Relaxed surfaces of Tb2Co7B3 (P6/mmm)

Miller indices refer to the conventional cell with roughly a = 5.0 Å, c = 12.7 Å. A slab's termination, or an adsorbate's site, needn't be the most stable one. Unless it was free, the lattice is the bulk crystal's, which may come from another functional.

A (10-10) slab (18 B, 42 Co and 12 Tb atoms, net moment 37.6 μB), relaxed in r2SCAN with the first 24 atoms held:
72
Lattice="5.0346 0 0 0 12.5864 0 0 0 27.0069" pbc="T T F"
Tb 2.517 0 12.05
Co 0 1.932 12.05
Tb 2.517 3.32 12.05
Co 0 4.847 12.05
Tb 2.517 6.293 12.05
Co 0 7.739 12.05
Tb 2.517 9.267 12.05
Co 0 10.654 12.05
Co 0 0 13.503
B 0 3.407 13.503
B 0 6.293 13.503
B 0 9.179 13.503
Co 1.259 1.932 14.23
Co 3.776 1.932 14.23
Co 1.259 4.847 14.23
Co 3.776 4.847 14.23
Co 1.259 7.739 14.23
Co 3.776 7.739 14.23
Co 1.259 10.654 14.23
Co 3.776 10.654 14.23
Co 2.517 0 14.957
B 2.517 3.407 14.957
B 2.517 6.293 14.957
B 2.517 9.179 14.957
Co 2.517 4.835 7.654
Co 2.517 7.751 7.654
Co 2.517 1.753 7.784
Tb 0 3.274 7.752
Tb 0 6.293 7.802
Tb 0 9.313 7.752
Co 2.517 10.834 7.784
Tb 0 0 7.905
B 2.517 3.389 9
B 2.517 6.293 8.997
B 2.517 9.197 9
Co 2.517 0 9.317
Co 1.257 4.838 9.844
Co 3.778 4.838 9.844
Co 1.257 7.749 9.844
Co 3.778 7.749 9.844
Co 1.246 1.958 9.872
Co 3.788 1.958 9.872
Co 1.246 10.628 9.872
Co 3.788 10.628 9.872
Co 0 0 10.636
B 0 3.418 10.587
B 0 6.293 10.576
B 0 9.168 10.587
Tb 0 6.293 16.342
Tb 0 0 16.389
Co 2.517 1.929 16.431
Tb 0 3.317 16.389
Co 2.517 4.868 16.429
Co 2.517 7.718 16.429
Tb 0 9.269 16.389
Co 2.517 10.657 16.431
B 2.517 3.427 17.876
B 2.517 6.293 17.92
B 2.517 9.16 17.876
Co 2.517 0 18.032
Co 1.253 2.026 18.602
Co 3.781 2.026 18.602
Co 1.248 4.836 18.621
Co 3.787 4.836 18.621
Co 1.248 7.751 18.621
Co 3.787 7.751 18.621
Co 1.253 10.561 18.602
Co 3.781 10.561 18.602
B 0 6.293 18.916
Co 0 0 19.057
B 0 3.433 19.113
B 0 9.154 19.113

A (10-12) slab (18 B, 42 Co and 12 Tb atoms, net moment 33.5 μB), relaxed in r2SCAN:
72
Lattice="5.0346 0 0 0 15.312 0 0 0 26.3289" pbc="T T F"
Tb 0 7.259 7.7
B 0 3.641 8.43
Co 2.517 11.18 8.52
Co 2.517 8.799 8.634
Co 1.278 5.159 8.741
Co 3.757 5.159 8.741
B 2.517 6.746 8.69
Co 0 1.724 8.938
Co 1.23 13.381 8.964
Co 3.805 13.381 8.964
B 0 14.947 9.141
Tb 2.517 2.47 9.319
Tb 0 10.338 9.574
B 0 5.892 10.066
Co 1.245 7.524 10.23
Co 3.789 7.524 10.23
Co 0 3.847 10.424
B 2.517 14.004 10.369
Co 1.264 0.254 10.542
Co 3.77 0.254 10.542
Co 2.517 11.964 10.675
B 0 1.874 10.826
Co 2.517 9.506 10.824
Tb 2.517 5.067 11.258
Tb 0 13.072 11.479
Co 0 8.708 11.928
B 2.517 1.049 11.957
Co 0 6.286 12.085
Co 1.27 2.633 12.185
Co 3.764 2.633 12.185
B 0 4.229 12.43
Co 2.517 14.344 12.358
Co 1.263 10.709 12.481
Co 3.772 10.709 12.481
B 2.517 12.325 12.705
Tb 0 0.207 13.164
Tb 2.517 7.863 13.164
B 2.517 3.401 13.624
Co 1.263 5.017 13.848
Co 3.772 5.017 13.848
B 0 11.497 13.899
Co 2.517 1.382 13.971
Co 1.27 13.093 14.144
Co 3.764 13.093 14.144
Co 0 9.44 14.244
Co 0 7.017 14.401
B 2.517 14.677 14.372
Tb 0 2.654 14.85
Tb 2.517 10.659 15.071
Co 2.517 6.22 15.505
B 0 13.852 15.503
Co 2.517 3.762 15.654
Co 1.264 0.16 15.787
Co 3.77 0.16 15.787
Co 0 11.878 15.905
B 2.517 1.721 15.96
Co 1.245 8.202 16.099
Co 3.789 8.202 16.099
B 0 9.834 16.263
Tb 0 5.387 16.755
Tb 2.517 13.256 17.01
B 0 0.778 17.188
Co 1.23 2.345 17.364
Co 3.805 2.345 17.364
Co 0 14.002 17.391
B 2.517 8.979 17.639
Co 1.278 10.567 17.588
Co 3.757 10.567 17.588
Co 2.517 6.926 17.695
Co 2.517 4.546 17.809
B 0 12.085 17.899
Tb 0 8.467 18.629

A (10-14) slab (30 B, 70 Co and 20 Tb atoms, net moment 57.4 μB), relaxed in r2SCAN:
120
Lattice="5.0346 0 0 0 21.5077 0 0 0 27.9314" pbc="T T F"
Co 2.517 3.063 7.941
B 0 10.26 8.025
B 2.517 5.008 8.14
Co 0 19.336 8.089
Co 2.517 15.654 8.246
B 0 21.261 8.332
Tb 2.517 8.748 8.406
Tb 0 3.578 8.624
Co 1.29 11.564 8.65
Co 3.745 11.564 8.65
Tb 2.517 19.894 8.773
Co 1.223 6.302 8.913
Co 3.812 6.302 8.913
Tb 0 14.437 8.889
Co 1.27 1.112 9.054
Co 3.765 1.112 9.054
Co 1.215 17.342 9.205
Co 3.82 17.342 9.205
B 0 7.816 9.381
Co 2.517 13.297 9.643
B 2.517 2.546 9.77
Co 0 9.77 9.863
B 0 18.807 9.943
Co 2.517 4.542 10.094
Co 0 20.822 10.278
B 2.517 6.587 10.37
Co 2.517 15.602 10.481
B 0 1.367 10.58
Co 0 12.113 10.556
B 2.517 17.643 10.757
Co 1.274 8.056 11.049
Co 3.761 8.056 11.049
Co 1.249 2.786 11.339
Co 3.786 2.786 11.339
Tb 0 5.395 11.26
Tb 2.517 10.871 11.334
Tb 2.517 0.135 11.392
Co 1.269 19.065 11.515
Co 3.765 19.065 11.515
Tb 0 16.389 11.576
Co 1.261 13.815 11.705
Co 3.774 13.815 11.705
B 2.517 4.206 12.081
Co 0 9.716 12.269
B 0 20.482 12.278
Co 2.517 6.244 12.386
B 2.517 15.256 12.484
Co 0 1.005 12.605
Co 2.517 17.279 12.791
B 0 3.02 12.932
Co 0 12.022 12.958
Co 2.517 8.543 13.083
B 2.517 19.296 13.126
B 0 14.073 13.306
Co 1.261 4.478 13.683
Co 3.773 4.478 13.683
Tb 2.517 1.893 13.841
Co 1.261 20.741 13.859
Co 3.773 20.741 13.859
Tb 0 7.366 13.966
Tb 0 18.119 13.966
Tb 2.517 12.838 14.091
Co 1.261 15.498 14.072
Co 3.773 15.498 14.072
Co 1.261 10.253 14.248
Co 3.773 10.253 14.248
B 0 0.658 14.626
Co 2.517 6.188 14.848
B 2.517 16.943 14.805
Co 0 2.71 14.973
B 0 11.711 15
Co 2.517 18.96 15.141
Co 0 13.726 15.326
B 2.517 20.983 15.447
Co 2.517 8.487 15.545
Co 0 5.015 15.663
B 0 15.757 15.654
B 2.517 10.526 15.85
Co 1.261 0.916 16.227
Co 3.774 0.916 16.227
Co 1.269 17.174 16.416
Co 3.765 17.174 16.416
Tb 0 19.85 16.356
Tb 2.517 14.596 16.539
Tb 2.517 3.86 16.597
Co 1.249 11.945 16.592
Co 3.786 11.945 16.592
Tb 0 9.336 16.672
Co 1.274 6.676 16.883
Co 3.761 6.676 16.883
B 2.517 18.596 17.175
Co 0 2.618 17.375
B 0 13.364 17.351
Co 2.517 20.637 17.451
B 2.517 8.144 17.562
Co 0 15.417 17.653
Co 2.517 10.189 17.837
B 0 17.432 17.989
Co 0 4.961 18.069
B 2.517 12.185 18.161
Co 2.517 1.434 18.289
B 0 6.915 18.55
Co 1.215 18.897 18.726
Co 3.82 18.897 18.726
Co 1.27 13.619 18.877
Co 3.765 13.619 18.877
Tb 0 0.294 19.042
Co 1.223 8.429 19.018
Co 3.812 8.429 19.018
Tb 2.517 16.345 19.159
Co 1.29 3.167 19.281
Co 3.745 3.167 19.281
Tb 0 11.154 19.307
Tb 2.517 5.983 19.525
B 0 14.978 19.6
Co 2.517 20.584 19.685
B 2.517 9.723 19.792
Co 0 16.903 19.842
B 0 4.471 19.906
Co 2.517 11.668 19.99

A (0001) slab (6 B, 14 Co and 4 Tb atoms, net moment 11.9 μB), relaxed in r2SCAN with the first 9 atoms held:
24
Lattice="5.0346 0 0 -2.5173 4.3601 0 0 0 26.0343" pbc="T T F"
Tb 0 0 11.01
B 2.517 1.453 11.097
B 0 2.907 11.097
Co 2.517 0 12.537
Co -1.259 2.18 12.537
Co 1.259 2.18 12.537
Tb 0 0 13.983
B 2.517 1.453 13.983
B 0 2.907 13.983
Tb 0 0 7.688
Co 2.517 1.453 7.768
Co 0 2.907 7.768
Co 2.517 0 9.634
Co -1.259 2.18 9.634
Co 1.259 2.18 9.634
Co 2.517 0 15.407
Co -1.259 2.18 15.407
Co 1.259 2.18 15.407
B 2.517 1.453 16.864
B 0 2.907 16.864
Tb 0 0 17.02
Co 2.517 0 18.264
Co -1.259 2.18 18.264
Co 1.259 2.18 18.264

A (11-23) slab (30 B, 70 Co and 20 Tb atoms, net moment 61.4 μB), relaxed in r2SCAN with the first 44 atoms held:
120
Lattice="8.7201 0 0 4.3601 14.6781 0 0 0 26.1728" pbc="T T F"
Co 4.36 9.136 11.098
Co 2.18 2.214 11.348
Co 6.54 2.214 11.348
Tb 8.72 0.256 11.642
B 2.907 0.331 11.687
B 5.813 0.331 11.687
Co 8.72 5.341 11.757
Co 6.54 13.097 12.007
Co 10.9 13.097 12.007
Co 5.813 10.793 12.092
Tb 8.72 10.793 12.092
Co 11.627 10.793 12.092
Co 6.54 8.488 12.178
Co 10.9 8.488 12.178
Co 4.36 1.566 12.428
B 7.267 6.576 12.498
B 10.174 6.576 12.498
Tb 4.36 6.651 12.543
Co 2.18 4.694 12.836
Co 6.54 4.694 12.836
Co 4.36 12.449 13.086
B 2.907 2.806 13.172
B 5.813 2.806 13.172
Tb 8.72 2.806 13.172
Co 8.72 7.841 13.257
Co 2.18 0.918 13.507
Co 6.54 0.918 13.507
Tb 8.72 13.639 13.8
B 5.813 13.714 13.845
B 11.627 13.714 13.845
Co 4.36 4.046 13.916
Co 6.54 11.802 14.166
Co 10.9 11.802 14.166
Co 2.18 7.193 14.336
Co 6.54 7.193 14.336
Tb 4.36 9.498 14.251
Co 7.267 9.498 14.251
Co 10.174 9.498 14.251
Co 8.72 0.271 14.586
B 2.907 5.281 14.657
B 5.813 5.281 14.657
Tb 8.72 5.356 14.702
Co 2.18 3.399 14.995
Co 6.54 3.399 14.995
Co 2.021 1.044 7.741
Tb 8.661 13.124 7.892
Co 10.919 11.067 8.025
Co 11.886 13.268 8.013
Co 5.612 13.392 7.972
Tb 4.362 8.963 8.128
Co 6.471 11.119 8.055
Co 4.355 4.438 8.243
B 7.35 9.191 8.246
B 10.037 9.162 8.255
Tb 8.724 5.083 8.724
Co 6.547 7.465 8.667
Co 10.877 7.461 8.677
Co 8.625 0.597 8.788
B 2.783 5.528 8.806
B 5.924 5.529 8.813
Co 8.707 10.45 8.86
Co 2.278 3.616 9.239
Co 6.458 3.656 9.315
Tb 4.396 1.515 9.403
B 1.499 1.757 9.5
B 7.148 1.775 9.461
Co 4.352 6.62 9.555
Co 6.557 14.468 9.83
Co 10.912 14.487 9.801
Co 10.191 12.122 9.947
Co 6.522 9.788 10.018
Co 10.899 9.787 10.021
Tb 4.366 11.989 10.049
Co 7.254 12.095 9.999
Co 8.706 2.853 10.223
B 2.932 7.893 10.373
B 5.783 7.889 10.374
Tb 8.71 7.891 10.353
Co 2.154 5.979 10.674
Co 6.559 5.991 10.679
Co 8.732 13.764 10.932
B 1.452 4.11 10.99
B 7.267 4.127 11.017
Tb 4.351 4.077 11.056
B 1.456 1.481 15.338
B 7.267 1.483 15.338
Tb 4.36 1.564 15.308
Co 4.358 6.497 15.347
Co 8.698 11.125 15.373
Co 6.533 14.298 15.658
Co 10.909 14.293 15.657
Tb 4.39 12.409 15.836
B 10.186 12.374 16.018
Co 8.722 2.743 16.113
B 7.211 12.363 16.089
Co 2.952 8.079 16.343
Co 5.752 8.068 16.346
Co 2.07 5.782 16.433
Co 6.647 5.771 16.441
Tb 8.716 8.25 16.363
Co 6.55 10.385 16.455
Co 10.881 10.481 16.503
B 7.173 3.857 16.848
Co 8.724 13.627 16.819
B 1.553 3.862 16.851
Co 2.291 1.982 17.048
Tb 4.358 4.3 17.002
Co 6.427 1.975 17.054
Co 4.336 9.671 17.222
Co 8.722 4.926 17.47
B 2.791 0.084 17.556
B 5.938 0.067 17.557
Tb 8.707 0.505 17.687
Co 11.108 12.898 17.702
Co 6.35 12.989 17.764
Co 4.368 1.184 18.084
B 12.029 11.22 18.059
Tb 8.76 11.459 18.196
B 4.297 12.618 18.421
Co 5.409 11.047 18.554

A (10-13) slab (24 B, 56 Co and 16 Tb atoms, net moment 43.7 μB), relaxed in r2SCAN with the first 36 atoms held:
96
Lattice="5.0346 0 0 2.5173 18.1524 0 0 0 27.1525" pbc="T T F"
B 5.035 2.269 11.336
Tb 5.035 6.425 11.464
Co 5.035 10.822 11.84
Co 1.259 3.795 11.875
Co 3.776 3.795 11.875
Co 5.035 13.208 12.225
Tb 2.517 1.222 12.344
B 5.035 15.278 12.28
B 2.517 5.318 12.408
Co 2.517 7.387 12.464
Co 2.517 9.774 12.848
Co 3.776 16.801 12.814
Co 6.293 16.801 12.814
Tb 2.517 14.171 13.225
B 5.035 0.174 13.352
Co 5.035 2.224 13.386
B 5.035 4.27 13.416
Co 3.776 11.638 13.736
Co 6.293 11.638 13.736
Tb 5.035 8.727 13.856
Co 1.259 5.817 13.975
Co 3.776 5.817 13.975
B 5.035 13.184 14.295
Co 5.035 15.23 14.325
B 5.035 17.28 14.36
Tb 2.517 3.284 14.487
Co 1.259 0.654 14.898
Co 3.776 0.654 14.898
Co 2.517 7.68 14.863
Co 2.517 10.067 15.248
B 2.517 12.137 15.303
B 5.035 2.176 15.432
Tb 2.517 16.232 15.367
Co 5.035 4.246 15.487
Co 3.776 13.659 15.837
Co 6.293 13.659 15.837
Co 1.291 0.013 7.859
Co 3.744 0.013 7.859
Tb 5.035 15.03 7.943
Co 3.733 12.076 8.17
Co 6.336 12.076 8.17
B 2.517 1.505 8.297
Tb 2.517 9.208 8.259
B 2.517 5.547 8.38
Co 2.517 3.569 8.5
Co 2.517 13.891 8.94
Co 1.226 6.943 8.996
Co 3.808 6.943 8.996
Tb 5.035 4.221 9.062
Co 2.517 16.386 9.118
B 5.035 8.51 9.246
B 5.035 0.298 9.322
Co 5.035 10.525 9.415
Co 1.254 1.814 9.806
Co 3.78 1.814 9.806
Co 5.035 12.944 9.849
Tb 5.035 17.354 10.209
B 2.517 3.342 10.382
Co 2.517 5.353 10.388
B 2.517 7.435 10.417
Co 3.776 14.831 10.721
Co 6.293 14.831 10.721
Tb 2.517 11.735 10.827
Co 1.263 8.985 10.894
Co 3.772 8.985 10.894
B 2.517 16.362 11.237
Co 5.035 0.242 11.334
Co 5.035 6.645 15.866
Tb 5.035 11.079 16.257
B 5.035 15.157 16.333
B 2.517 1.108 16.383
Co 5.035 17.222 16.41
Tb 2.517 5.598 16.839
Co 1.258 8.46 16.798
Co 3.777 8.46 16.798
Co 1.24 2.599 16.971
Co 3.795 2.599 16.971
B 2.517 9.991 17.282
Co 2.517 12.061 17.319
B 2.517 14.086 17.323
Tb 5.035 0.11 17.927
Co 3.813 15.613 17.902
Co 6.257 15.613 17.902
Co 5.035 4.429 17.954
Co 5.035 6.76 18.137
Co 2.517 0.92 18.265
B 5.035 17.137 18.428
B 5.035 8.808 18.474
Co 2.517 3.482 18.665
Co 3.817 10.409 18.708
Co 6.252 10.409 18.708
Tb 5.035 13.2 18.695
Co 2.517 13.742 19.197
B 2.517 15.667 19.233
Tb 2.517 8.14 19.317
B 2.517 11.777 19.312

A (11-23) slab (30 B, 70 Co and 20 Tb atoms, net moment 55.5 μB), relaxed in r2SCAN with the first 41 atoms held:
120
Lattice="8.7201 0 0 4.3601 14.6781 0 0 0 26.3433" pbc="T T F"
Co 4.36 1.566 11.348
B 7.267 6.576 11.419
B 10.174 6.576 11.419
Tb 4.36 6.651 11.464
Co 2.18 4.694 11.757
Co 6.54 4.694 11.757
Co 4.36 12.449 12.007
B 2.907 2.806 12.092
B 5.813 2.806 12.092
Tb 8.72 2.806 12.092
Co 8.72 7.841 12.178
Co 2.18 0.918 12.428
Co 6.54 0.918 12.428
Tb 8.72 13.639 12.721
Co 4.36 4.046 12.836
B 5.813 13.714 12.766
B 11.627 13.714 12.766
Co 6.54 11.802 13.086
Co 10.9 11.802 13.086
Tb 4.36 9.498 13.172
Co 7.267 9.498 13.172
Co 10.174 9.498 13.172
Co 2.18 7.193 13.257
Co 6.54 7.193 13.257
Co 8.72 0.271 13.507
B 2.907 5.281 13.577
B 5.813 5.281 13.577
Tb 8.72 5.356 13.622
Co 2.18 3.399 13.916
Co 6.54 3.399 13.916
Co 8.72 11.154 14.166
B 1.453 1.511 14.251
Tb 4.36 1.511 14.251
B 7.267 1.511 14.251
Co 4.36 6.546 14.336
Co 6.54 14.301 14.586
Co 10.9 14.301 14.586
Tb 4.36 12.344 14.88
B 7.267 12.419 14.924
B 10.174 12.419 14.924
Co 8.72 2.751 14.995
Co 8.72 0.684 7.778
Co 2.082 3.691 8.207
Co 6.638 3.691 8.207
Tb 4.36 1.226 8.324
B 1.528 1.723 8.447
B 7.192 1.723 8.447
Co 4.36 6.766 8.587
Tb 4.36 12.093 8.842
Co 6.423 14.488 8.841
Co 11.018 14.488 8.841
Co 7.411 12.066 9.027
Co 10.03 12.066 9.027
Tb 8.72 7.545 9.121
Co 6.564 9.82 9.054
Co 10.877 9.82 9.054
Co 8.72 2.934 9.158
B 2.861 7.854 9.23
B 5.859 7.854 9.23
Co 2.226 6.021 9.649
Co 6.494 6.021 9.649
Co 4.36 9.144 9.796
Tb 4.36 4.044 9.925
Co 8.72 13.78 9.941
B 1.453 4.165 9.962
B 7.268 4.165 9.962
Co 2.215 2.226 10.255
Co 6.505 2.226 10.255
B 2.893 0.338 10.6
B 5.827 0.338 10.6
Tb 8.72 0.283 10.551
Co 8.72 5.316 10.679
Co 6.529 13.065 10.922
Co 10.911 13.065 10.922
Co 6.607 8.485 11.03
Co 10.834 8.485 11.03
Tb 8.72 10.676 11.03
Co 5.788 10.776 10.996
Co 11.652 10.776 10.996
Co 2.969 8.226 15.321
Co 5.751 8.226 15.321
Tb 8.72 8.229 15.263
Co 6.572 10.53 15.287
Co 10.868 10.53 15.287
Co 2.183 5.936 15.416
Co 6.537 5.936 15.416
Co 8.72 13.622 15.727
B 1.47 3.986 15.75
B 7.25 3.986 15.75
Tb 4.36 4.075 15.783
Co 2.174 2.117 16.065
Co 6.546 2.117 16.065
Tb 8.72 0.363 16.249
B 2.904 0.174 16.414
B 5.816 0.174 16.414
Co 8.72 5.199 16.422
Co 4.36 9.863 16.543
Co 6.52 12.962 16.875
Co 10.92 12.962 16.875
Tb 8.72 11.088 16.988
B 5.87 11.055 17.086
B 11.57 11.055 17.086
Co 4.36 1.493 17.207
Co 7.409 6.899 17.347
Co 10.032 6.899 17.347
Co 6.471 9.051 17.299
Co 10.969 9.051 17.299
Co 2.281 4.52 17.519
Co 6.439 4.52 17.519
Tb 4.36 6.884 17.588
Co 4.36 12.158 17.792
B 2.794 2.591 17.943
B 5.927 2.591 17.943
Tb 8.72 3.021 18.039
Co 2.088 0.656 18.068
Co 6.632 0.656 18.068
B 5.267 13.825 18.365
B 12.173 13.825 18.365
Co 4.36 3.673 18.552
Tb 8.72 14.044 18.586

A (10-11) slab (18 B, 42 Co and 12 Tb atoms, net moment 37.9 μB), relaxed in r2SCAN with the first 24 atoms held:
72
Lattice="5.0346 0 0 2.5173 13.3202 0 0 0 27.3111" pbc="T T F"
B 5.035 1.316 11.81
Co 5.035 5.886 11.855
Co 3.776 13.005 12.014
Co 6.293 13.005 12.014
Co 5.035 10.942 12.068
Tb 2.517 7.329 12.355
B 5.035 4.044 12.755
Co 5.035 8.64 12.809
Co 1.259 2.439 12.968
Co 3.776 2.439 12.968
B 2.517 0.841 13.183
Tb 2.517 10.466 13.441
B 5.035 6.771 13.699
Co 1.259 5.172 13.915
Co 3.776 5.172 13.915
B 2.517 3.568 14.128
Co 5.035 12.291 14.074
Tb 5.035 0.282 14.528
Co 5.035 9.99 14.815
Co 3.776 7.927 14.869
Co 6.293 7.927 14.869
Co 2.517 1.726 15.028
B 2.517 6.295 15.073
Tb 5.035 3.092 15.501
Co 2.516 7.312 7.78
Co 1.284 1.217 7.941
Co 3.8 1.302 7.957
B 2.491 2.742 7.994
Co 2.481 12.377 8.131
Tb 5.03 8.464 8.224
B 2.521 5.505 8.716
Co 2.51 10.049 8.678
Co 3.762 3.949 8.844
Co 1.251 3.985 8.825
B 5.077 2.355 9.057
Tb 5.007 11.868 9.323
B 2.514 8.184 9.504
Co 3.799 6.549 9.775
Co 6.269 6.549 9.777
Co 5.023 0.437 9.948
B 5.029 5.013 10.034
Tb 2.523 1.701 10.461
Co 3.781 9.344 10.693
Co 6.278 9.342 10.694
Co 2.508 11.413 10.695
Co 5.038 3.173 10.903
B 5.032 7.722 10.946
Tb 2.515 4.518 11.385
Co 2.516 4.443 15.959
B 5.033 13.221 15.962
Co 2.505 9.538 16.15
Co 3.791 11.599 16.177
Co 6.272 11.599 16.177
Tb 5.033 5.922 16.413
B 2.517 2.617 16.859
Co 2.517 7.209 16.908
Co 1.279 1.041 17.143
Co 3.754 1.041 17.143
B 2.517 12.714 17.407
Tb 5.015 9.014 17.517
B 2.517 5.321 17.79
Co 1.238 3.767 18.029
Co 3.795 3.766 18.028
Co 2.512 10.799 18.112
B 5.034 2.146 18.378
Tb 5.035 12.219 18.722
Co 2.513 8.563 18.762
Co 1.248 6.373 18.923
Co 3.781 6.377 18.926
B 5.031 4.899 19.017
Co 5.035 0.349 19.121
Tb 2.518 2.101 19.574

A (20-21) slab (30 B, 70 Co and 20 Tb atoms, net moment 63.3 μB), relaxed in r2SCAN with the first 47 atoms held:
120
Lattice="5.0346 0 0 2.5173 25.5475 0 0 0 26.3894" pbc="T T F"
Co 5.035 6.882 11.293
B 5.035 15.263 11.27
Co 3.776 19.655 11.293
Co 6.293 19.655 11.293
Co 2.517 24.555 11.405
Tb 2.517 8.387 11.554
Co 5.035 9.754 11.791
B 5.035 18.106 11.763
Co 3.776 22.528 11.791
Co 6.293 22.528 11.791
B 5.035 2.365 11.986
Tb 2.517 11.658 12.121
B 5.035 20.95 12.255
Co 1.259 0.788 12.45
Co 3.776 0.788 12.45
B 5.035 5.209 12.479
Co 5.035 13.561 12.45
Tb 2.517 14.928 12.687
Co 5.035 24.307 12.837
Co 1.259 3.66 12.948
Co 3.776 3.66 12.948
Co 5.035 16.434 12.948
B 5.035 8.053 12.971
Tb 2.517 17.858 13.195
B 2.517 2.117 13.418
Co 1.259 6.51 13.442
Co 3.776 6.51 13.442
Co 5.035 19.283 13.442
Co 5.035 11.41 13.553
Tb 2.517 20.788 13.702
B 2.517 4.961 13.911
Co 1.259 9.382 13.939
Co 3.776 9.382 13.939
Co 5.035 22.156 13.939
B 5.035 14.766 14.134
Tb 2.517 24.059 14.269
B 2.517 7.805 14.403
Co 2.517 0.415 14.598
Co 3.776 13.189 14.598
Co 6.293 13.189 14.598
B 5.035 17.61 14.627
Tb 5.035 1.783 14.835
Co 2.517 11.162 14.985
Co 2.517 3.288 15.096
Co 3.776 16.062 15.096
Co 6.293 16.062 15.096
B 5.035 20.454 15.119
B 2.517 3.133 7.909
Tb 5.035 11.983 8.041
Co 1.268 1.682 8.191
Co 3.767 1.682 8.191
Co 2.517 14.038 8.294
Tb 5.035 15.521 8.447
Co 1.266 4.438 8.629
Co 3.768 4.438 8.629
B 2.517 5.91 8.558
Co 2.517 17.128 8.635
Co 2.518 25.107 8.721
B 2.517 8.738 8.824
Tb 5.035 18.567 8.998
B 5.034 2.915 9.121
Co 1.258 7.275 9.11
Co 3.776 7.275 9.11
Co 2.517 20.043 9.143
Co 2.517 12.02 9.443
Tb 5.035 21.613 9.434
B 5.035 5.731 9.579
Co 1.253 9.996 9.557
Co 3.781 9.996 9.557
B 2.517 15.482 9.735
Co 2.517 22.997 9.703
Tb 5.035 24.908 9.96
B 5.035 8.538 10.111
B 2.517 18.371 10.197
Co 5.034 1.206 10.319
Co 3.798 13.906 10.316
Co 6.271 13.905 10.316
Tb 2.517 2.562 10.57
Co 5.035 11.855 10.689
B 2.517 21.218 10.724
Co 5.034 4.075 10.794
Co 3.779 16.788 10.779
Co 6.29 16.788 10.779
Tb 2.517 5.463 11.109
Tb 5.035 4.711 15.278
Co 2.517 6.094 15.595
Co 3.785 18.922 15.609
Co 6.284 18.922 15.609
B 2.517 14.512 15.667
Tb 5.035 7.616 15.814
Co 5.035 23.825 15.862
Co 3.77 21.817 16.019
Co 6.3 21.817 16.019
Co 2.518 8.966 16.072
B 2.517 17.365 16.222
B 2.517 1.646 16.293
Tb 5.034 10.829 16.383
B 2.517 20.199 16.615
Co 2.517 12.755 16.698
Co 1.25 0.159 16.776
Co 3.784 0.159 16.776
B 2.517 4.444 16.811
Tb 5.035 14.123 16.959
Co 2.517 23.658 16.993
Co 1.252 2.905 17.272
Co 3.783 2.906 17.272
B 2.517 7.259 17.265
Co 2.517 15.676 17.251
Tb 5.035 17.19 17.378
B 5.035 1.443 17.521
Co 2.517 10.619 17.672
B 5.035 4.27 17.832
Co 1.252 5.739 17.76
Co 3.783 5.739 17.761
Co 2.517 18.62 17.783
Tb 5.035 20.325 17.892
Co 2.517 21.543 18.008
Co 1.252 8.495 18.197
Co 3.783 8.495 18.197
B 5.035 7.044 18.477

A (11-21) slab (30 B, 70 Co and 20 Tb atoms, net moment 63.8 μB), relaxed in r2SCAN with the first 43 atoms held:
120
Lattice="8.7201 0 0 4.3601 12.8356 0 0 0 27.4384" pbc="T T F"
Co 8.72 0.413 11.488
Tb 4.36 1.774 11.76
B 1.453 1.86 11.777
B 7.267 1.86 11.777
Co 6.54 9.213 11.964
Co 10.9 9.213 11.964
Co 8.72 3.272 12.06
Tb 4.36 4.69 12.343
B 7.267 4.69 12.343
B 10.174 4.69 12.343
Co 8.72 6.108 12.627
Co 2.18 0.167 12.722
Co 6.54 0.167 12.722
B 7.267 7.52 12.909
B 10.174 7.52 12.909
Tb 4.36 7.606 12.926
Co 8.72 8.966 13.199
Co 2.18 3.025 13.294
Co 6.54 3.025 13.294
Tb 4.36 10.861 13.577
Co 7.267 10.861 13.577
Co 10.174 10.861 13.577
Co 2.18 5.861 13.861
Co 6.54 5.861 13.861
Co 8.72 12.755 13.956
Tb 8.72 1.28 14.228
B 2.907 1.366 14.246
B 5.813 1.366 14.246
Co 6.54 8.72 14.433
Co 10.9 8.72 14.433
Co 4.36 2.778 14.528
B 2.907 4.196 14.812
B 5.813 4.196 14.812
Tb 8.72 4.196 14.812
Co 4.36 5.614 15.095
Co 6.54 12.509 15.191
Co 10.9 12.509 15.191
B 2.907 7.026 15.378
B 5.813 7.026 15.378
Tb 8.72 7.112 15.395
Co 4.36 8.473 15.667
Co 2.18 2.531 15.762
Co 6.54 2.531 15.762
Co 2.3 1.135 7.831
Co 6.42 1.135 7.831
Co 8.72 7.202 7.774
Tb 4.36 8.092 8.029
B 7.28 8.432 8.045
B 10.16 8.432 8.045
Co 8.72 9.861 8.153
Co 2.308 4.172 8.327
Co 6.412 4.172 8.327
Co 7.459 11.838 8.738
Co 9.982 11.838 8.738
Tb 4.36 11.711 8.805
Co 4.36 1.086 8.983
Co 6.574 6.877 8.967
Co 10.867 6.877 8.967
B 2.839 2.425 9.239
B 5.881 2.425 9.239
Tb 8.72 2.208 9.308
Co 6.482 9.675 9.347
Co 10.958 9.675 9.347
Co 4.36 3.817 9.515
B 2.878 5.242 9.885
B 5.842 5.242 9.885
Tb 8.72 5.192 9.95
Co 2.158 0.698 10.221
Co 6.563 0.698 10.221
Co 4.36 6.552 10.166
B 2.896 8.029 10.422
B 5.824 8.029 10.422
Tb 8.72 8.158 10.461
Co 4.36 9.44 10.655
Co 2.163 3.522 10.808
Co 6.558 3.522 10.808
Co 5.839 11.342 11.115
Co 11.602 11.342 11.115
Tb 8.72 11.368 11.183
Co 2.176 6.374 11.416
Co 6.544 6.374 11.416
Co 5.834 10.37 16.013
Tb 8.72 10.363 15.991
Co 11.606 10.37 16.013
Co 2.187 5.373 16.307
Co 6.533 5.373 16.307
Co 4.36 12.299 16.468
Tb 4.36 0.741 16.667
B 1.486 0.881 16.762
B 7.234 0.881 16.762
Co 6.487 8.168 16.945
Co 10.953 8.168 16.945
Co 8.72 2.296 17.079
Tb 4.36 3.71 17.057
B 1.45 3.694 17.289
B 7.27 3.694 17.289
Co 8.72 5.179 17.536
Co 6.492 11.989 17.757
Co 10.949 11.989 17.757
B 7.186 6.44 17.926
B 10.254 6.44 17.926
Tb 4.36 6.534 18.012
Co 8.72 7.795 18.151
Tb 4.36 9.865 18.287
Co 2.186 2.104 18.381
Co 6.534 2.104 18.381
Co 7.443 9.839 18.414
Co 9.997 9.839 18.414
Co 2.241 4.732 18.724
Co 6.479 4.732 18.724
Co 8.72 11.905 18.89
B 2.944 0.405 19.019
B 5.776 0.405 19.019
Tb 8.72 0.398 19.055
Co 6.671 7.702 19.346
Co 10.769 7.702 19.346
Co 4.36 1.713 19.439
B 3.426 3.454 19.481
B 5.294 3.454 19.481
Tb 8.72 3.772 19.658
